Relaxed point defects in SiTeS (P21/c)

Each is one defect in a periodic cell, named by the atoms that it adds and removes. Nearby atoms may have rearranged, and its site needn't be the most stable one. Unless it was free, the lattice is the bulk crystal's, which may come from another functional.

Co in place of one Si atom (CoS16Si15Te16, charge -1, atomic moments summing to 3.3 μB), loosely relaxed in r2SCAN+rVV10:
48
Lattice="5.2319 -7.6883 5.7014 5.2319 7.6883 5.7014 -4.3938 0 12.5922" pbc="T T T"
Te 0.87 0.787 3.313
Te 3.279 -3.046 5.584
Te 3.266 4.687 5.564
S 3.862 0.914 5.676
S -0.858 -0.932 6.354
Si 5.87 0.961 6.439
Co 5.87 -6.712 6.482
Si -1.516 0.978 7.096
Si 3.528 -2.924 8.1
Si 3.49 4.801 8.054
Te 2.171 -0.899 8.711
S 2.836 -4.78 8.902
S 5.518 -2.948 8.882
Te 6.142 0.87 8.945
S 2.814 2.922 8.856
S 5.489 4.77 8.851
Te -1.314 0.872 9.601
Si 4.816 2.885 9.616
Si 4.858 -4.856 9.657
Si 2.375 -0.969 11.223
S 9.026 0.907 11.385
Te 1.01 4.75 11.828
Te 1.029 -2.978 11.857
S 4.369 -0.944 12.02
S 1.711 0.937 11.96
Te 5.042 2.976 12.132
Te 5.042 -4.683 12.178
S -3.054 -0.961 12.545
Si 3.702 0.958 12.757
Si 1.223 4.83 14.349
Si 1.266 -2.889 14.374
Te 7.418 -0.843 14.417
Te -0.111 -0.895 15.018
S 3.267 -2.886 15.121
S 0.577 2.916 15.095
S 3.237 4.78 15.103
S 0.618 -4.764 15.167
Te 3.912 0.884 15.269
Si 2.564 2.905 15.891
Si 2.621 -4.762 15.976
Si 7.627 -0.943 16.932
Si 0.148 -0.983 17.522
S 6.966 0.962 17.668
S 2.152 -0.932 18.287
Te 2.861 -4.681 18.436
Te 2.79 2.999 18.407
Te 5.131 -0.864 20.728
Si 5.423 -0.905 23.266

Co in place of one Si atom (CoS16Si15Te16, charge +1, atomic moments summing to 1.8 μB), loosely relaxed in r2SCAN+rVV10:
48
Lattice="5.2319 -7.6883 5.7014 5.2319 7.6883 5.7014 -4.3938 0 12.5922" pbc="T T T"
Te 0.947 0.882 3.213
Te 3.49 -3.099 5.582
Te 3.252 4.624 5.576
S 3.88 0.882 5.704
S -0.849 -0.905 6.337
Co 5.783 -6.741 6.472
Si 5.901 0.991 6.462
Si -1.553 0.97 7.117
Si 3.554 -2.887 8.126
Si 3.552 4.806 8.073
Te 2.188 -0.88 8.701
S 2.875 -4.772 8.893
S 5.543 -2.896 8.942
S 2.862 2.942 8.88
S 5.553 4.781 8.852
Te 6.163 0.86 8.969
Si 4.869 2.902 9.643
Si 4.86 -4.789 9.697
Te -1.415 0.835 9.654
Si 2.419 -0.967 11.226
S 9.03 0.854 11.37
Te 1.075 -2.988 11.845
Te 1.064 4.72 11.817
S 1.751 0.94 11.947
S 4.408 -0.94 12.024
Te 5.079 2.991 12.149
Te 5.075 -4.724 12.215
S -3.145 -0.942 12.599
Si 3.739 0.965 12.762
Si 1.257 4.81 14.33
Si 1.21 -2.904 14.356
Te 7.5 -0.806 14.387
Te -0.088 -0.858 14.985
S 0.48 -4.797 15.09
S 0.576 2.911 15.071
S 3.247 4.785 15.125
S 3.175 -2.957 15.223
Te 3.93 0.877 15.272
Si 2.441 -4.842 15.945
Si 2.571 2.889 15.878
Si 7.631 -0.936 16.914
Si 0.24 -0.942 17.48
S 6.94 0.949 17.678
S 2.233 -0.863 18.248
Te 2.779 3.038 18.39
Te 2.399 -4.603 18.52
Te 5.119 -0.888 20.674
Si 5.348 -1.005 23.183

Co in place of one Si atom (CoS16Si15Te16, charge +3, atomic moments summing to 3.2 μB), loosely relaxed in r2SCAN+rVV10:
48
Lattice="5.2319 -7.6883 5.7014 5.2319 7.6883 5.7014 -4.3938 0 12.5922" pbc="T T T"
Te 0.247 0.495 3.422
Te 3.673 4.503 5.52
Te 3.873 -3.308 5.595
S 3.773 0.728 5.729
Si 5.786 0.956 6.498
Co 5.625 -6.753 6.571
S -0.791 -0.942 6.693
Si -1.523 1.006 7.289
Si 3.938 4.737 8.027
Si 3.664 -2.904 8.216
Te 2.393 -0.822 8.669
S 3.024 3.013 8.849
S 5.895 4.611 8.853
S 2.711 -4.653 8.996
Te 6.223 0.74 8.951
S 5.618 -3.14 9.07
Si 5.014 2.807 9.683
Te -1.572 0.913 9.809
Si 4.64 -4.865 9.901
Si 2.468 -0.96 11.216
S 8.797 0.654 11.373
Si 2.572 6.72 11.382
Te 1.001 -2.914 11.745
Te 1.112 4.742 11.693
S 1.794 0.974 11.86
S 4.443 -0.922 12.068
Te 5.131 3.004 12.164
Te 5.042 -4.672 12.348
S -3.034 -0.837 12.512
Si 3.748 0.995 12.75
Si 1.087 -2.82 14.238
Si 1.189 4.864 14.227
Te 8.12 -0.65 14.479
S 0.439 2.952 14.898
S 0.316 -4.704 14.966
Te -0.222 -0.801 14.962
S 3.032 -2.877 15.144
S 3.164 4.753 15.057
Te 3.82 0.868 15.265
Si 2.415 2.872 15.739
Si 2.258 -4.737 15.867
Si 0.334 -0.918 17.373
S 7.062 0.961 17.636
S 2.308 -0.74 18.153
Te 2.409 3.16 18.296
Te 2.092 -4.404 18.466
Te 5.095 -0.822 20.59
Si 5.503 -0.901 23.089

Co in place of one Si atom (CoS16Si15Te16, charge -3, atomic moments summing to 3.1 μB), loosely relaxed in r2SCAN+rVV10:
48
Lattice="5.2319 -7.6883 5.7014 5.2319 7.6883 5.7014 -4.3938 0 12.5922" pbc="T T T"
Co 0.671 0.977 0.774
Te 0.916 0.934 3.349
Si 4.509 -0.984 4.925
Te 3.284 -3.07 5.548
Te 3.217 4.674 5.55
S 3.834 0.92 5.669
S -0.808 -0.912 6.358
Si 5.837 0.97 6.437
Si -1.503 0.99 7.103
Si 3.437 4.809 8.027
Si 3.416 -2.862 8.072
Te 2.044 -0.852 8.622
S 5.435 4.804 8.837
S 2.782 -4.741 8.888
S 5.401 -2.849 8.884
S 2.779 2.927 8.85
Te 6.126 0.906 8.951
Si 4.817 -4.797 9.633
Te -1.302 0.91 9.606
Si 4.781 2.918 9.613
Si 2.647 -1.175 11.149
Si 2.429 6.715 11.248
S 9.003 0.868 11.375
Te 1.006 4.728 11.838
Te 0.883 -2.993 11.896
S 1.89 0.746 11.906
S 4.683 -0.897 12.101
Te 5.013 3.038 12.119
Te 4.947 -4.621 12.164
S -3.077 -1.066 12.567
Si 3.831 0.906 12.76
Si 1.204 -2.929 14.346
Te 7.412 -0.832 14.45
Si 1.208 4.809 14.356
Te -0.125 -0.897 15.017
S 3.218 -2.873 15.08
S 0.599 2.887 15.124
S 3.234 4.777 15.085
S 0.607 -4.783 15.237
Te 3.964 0.895 15.289
Si 2.597 2.903 15.895
Si 2.624 -4.729 16.011
S 6.972 0.922 17.682
S 2.113 -0.938 18.315
Te 2.922 -4.654 18.439
Te 2.815 2.972 18.416
Te 5.133 -0.885 20.744
Si 5.438 -0.914 23.301

Co in place of one Si atom (CoS16Si15Te16, charge -2, atomic moments summing to 2.6 μB), loosely relaxed in r2SCAN+rVV10:
48
Lattice="5.2319 -7.6883 5.7014 5.2319 7.6883 5.7014 -4.3938 0 12.5922" pbc="T T T"
Co 0.692 0.956 0.778
Te 0.982 0.854 3.354
Si 4.526 -0.98 4.935
Te 3.275 -3.044 5.6
Te 3.22 4.681 5.552
S 3.865 0.921 5.684
S -0.855 -0.928 6.364
Si 5.872 0.951 6.442
Si -1.52 0.984 7.107
Si 3.477 4.79 8.026
Si 3.528 -2.934 8.118
Te 2.157 -0.905 8.713
S 5.481 4.758 8.821
S 2.864 -4.794 8.911
S 5.503 -2.916 8.904
Te 6.166 0.872 8.948
S 2.808 2.912 8.851
Te -1.342 0.887 9.612
Si 4.814 2.881 9.596
Si 4.908 -4.87 9.659
Si 2.366 -0.967 11.222
S 9.029 0.871 11.371
Te 0.999 4.763 11.815
Te 1.011 -2.967 11.863
S 4.364 -0.933 12.014
S 1.703 0.939 11.959
Te 5.036 2.979 12.116
Te 5.009 -4.674 12.19
S -3.072 -1.094 12.565
Si 3.695 0.967 12.755
Si 1.194 4.83 14.336
Si 1.266 -2.874 14.383
Te 7.448 -0.832 14.41
Te -0.133 -0.891 15.02
S 3.271 -2.859 15.103
S 0.564 2.904 15.077
S 3.223 4.768 15.069
S 0.626 -4.74 15.19
Te 3.91 0.887 15.268
Si 2.546 2.908 15.875
Si 2.634 -4.723 16.014
Si 7.639 -0.949 16.922
S 6.966 0.952 17.657
S 2.14 -0.946 18.289
Te 2.902 -4.651 18.441
Te 2.763 2.997 18.39
Te 5.13 -0.862 20.729
Si 5.447 -0.917 23.287

Co in place of one Si atom (CoS16Si15Te16, atomic moments summing to 1 μB), loosely relaxed in r2SCAN+rVV10:
48
Lattice="5.2319 -7.6883 5.7014 5.2319 7.6883 5.7014 -4.3938 0 12.5922" pbc="T T T"
Te 0.998 0.96 3.176
Te 3.291 -3.032 5.573
Te 3.199 4.628 5.566
S 3.866 0.916 5.696
S -0.86 -0.921 6.311
Si 5.879 0.979 6.457
Si -1.536 0.967 7.086
Si 3.49 -2.87 8.09
Si 3.482 4.796 8.066
Te 2.141 -0.86 8.729
S 5.49 4.776 8.826
S 2.832 -4.748 8.89
S 5.482 -2.855 8.887
S 2.81 2.932 8.895
Te 6.151 0.888 8.967
Si 4.848 -4.77 9.627
Te -1.353 0.845 9.611
Si 4.823 2.906 9.636
Si 2.389 -0.964 11.239
S 9.171 0.836 11.415
Te 1.017 4.734 11.829
Te 1.064 -2.999 11.87
S 4.389 -0.934 12.016
S 1.725 0.94 11.974
Te 5.057 3.002 12.149
Te 5.079 -4.734 12.153
S -3.138 -1.029 12.621
Si 3.723 0.968 12.757
Co -3.683 0.941 13.314
Si 1.253 4.81 14.342
Si 1.253 -2.897 14.388
Te 7.435 -0.818 14.396
Te -0.085 -0.875 15.012
S 0.585 2.909 15.092
S 3.255 4.77 15.115
S 0.553 -4.779 15.155
S 3.234 -2.935 15.208
Te 3.931 0.872 15.266
Si 2.578 2.887 15.89
Si 2.536 -4.824 15.974
Si 7.614 -0.938 16.909
Si 0.167 -0.964 17.52
Si 0.147 6.646 17.514
S 6.944 0.956 17.67
S 2.172 -0.901 18.28
Te 2.79 3.018 18.404
Te 2.752 -4.703 18.521
Te 5.138 -0.882 20.707

Co in place of one Si atom (CoS16Si15Te16, charge +2, atomic moments summing to 3.8 μB), loosely relaxed in r2SCAN+rVV10:
48
Lattice="5.2319 -7.6883 5.7014 5.2319 7.6883 5.7014 -4.3938 0 12.5922" pbc="T T T"
Te 0.843 0.677 3.416
Te 3.92 -3.272 5.62
Te 3.675 4.48 5.613
S 3.836 0.736 5.744
S -0.891 -0.941 6.509
Si 5.835 0.954 6.538
Co 5.678 -6.758 6.624
Si 3.722 4.783 8.154
Si 3.764 -2.929 8.271
Te 2.386 -0.885 8.633
S 2.956 -4.775 8.935
S 2.976 2.914 8.885
S 5.715 4.713 8.949
Te 6.257 0.788 9.002
S 5.724 -3.032 9.091
Te -1.581 0.869 9.72
Si 4.964 2.832 9.692
Si 4.924 -4.923 9.826
Si 2.46 -0.965 11.184
Si 2.424 6.72 11.251
S 8.818 0.623 11.545
Te 1.003 -2.923 11.719
S 1.779 0.96 11.842
Te 1.013 4.73 11.781
S 4.408 -0.948 12.08
Te 5.115 2.968 12.183
Te 5.003 -4.695 12.323
S -2.996 -0.785 12.476
Si 3.723 0.976 12.759
Si 3.636 -6.707 12.871
Si 1.111 -2.829 14.213
Si 1.152 4.859 14.283
Te 7.62 -0.844 14.407
S 0.328 -4.712 14.931
Te -0.178 -0.793 14.942
S 0.414 2.955 14.997
S 3.065 -2.914 15.093
S 3.144 4.761 15.082
Te 3.8 0.866 15.283
Si 2.276 -4.769 15.812
Si 2.409 2.882 15.783
Si 0.384 -0.905 17.37
S 6.947 0.952 17.612
S 2.354 -0.736 18.172
Te 2.424 3.173 18.343
Te 2.118 -4.404 18.398
Te 5.066 -0.829 20.685
Si 5.483 -0.917 23.182
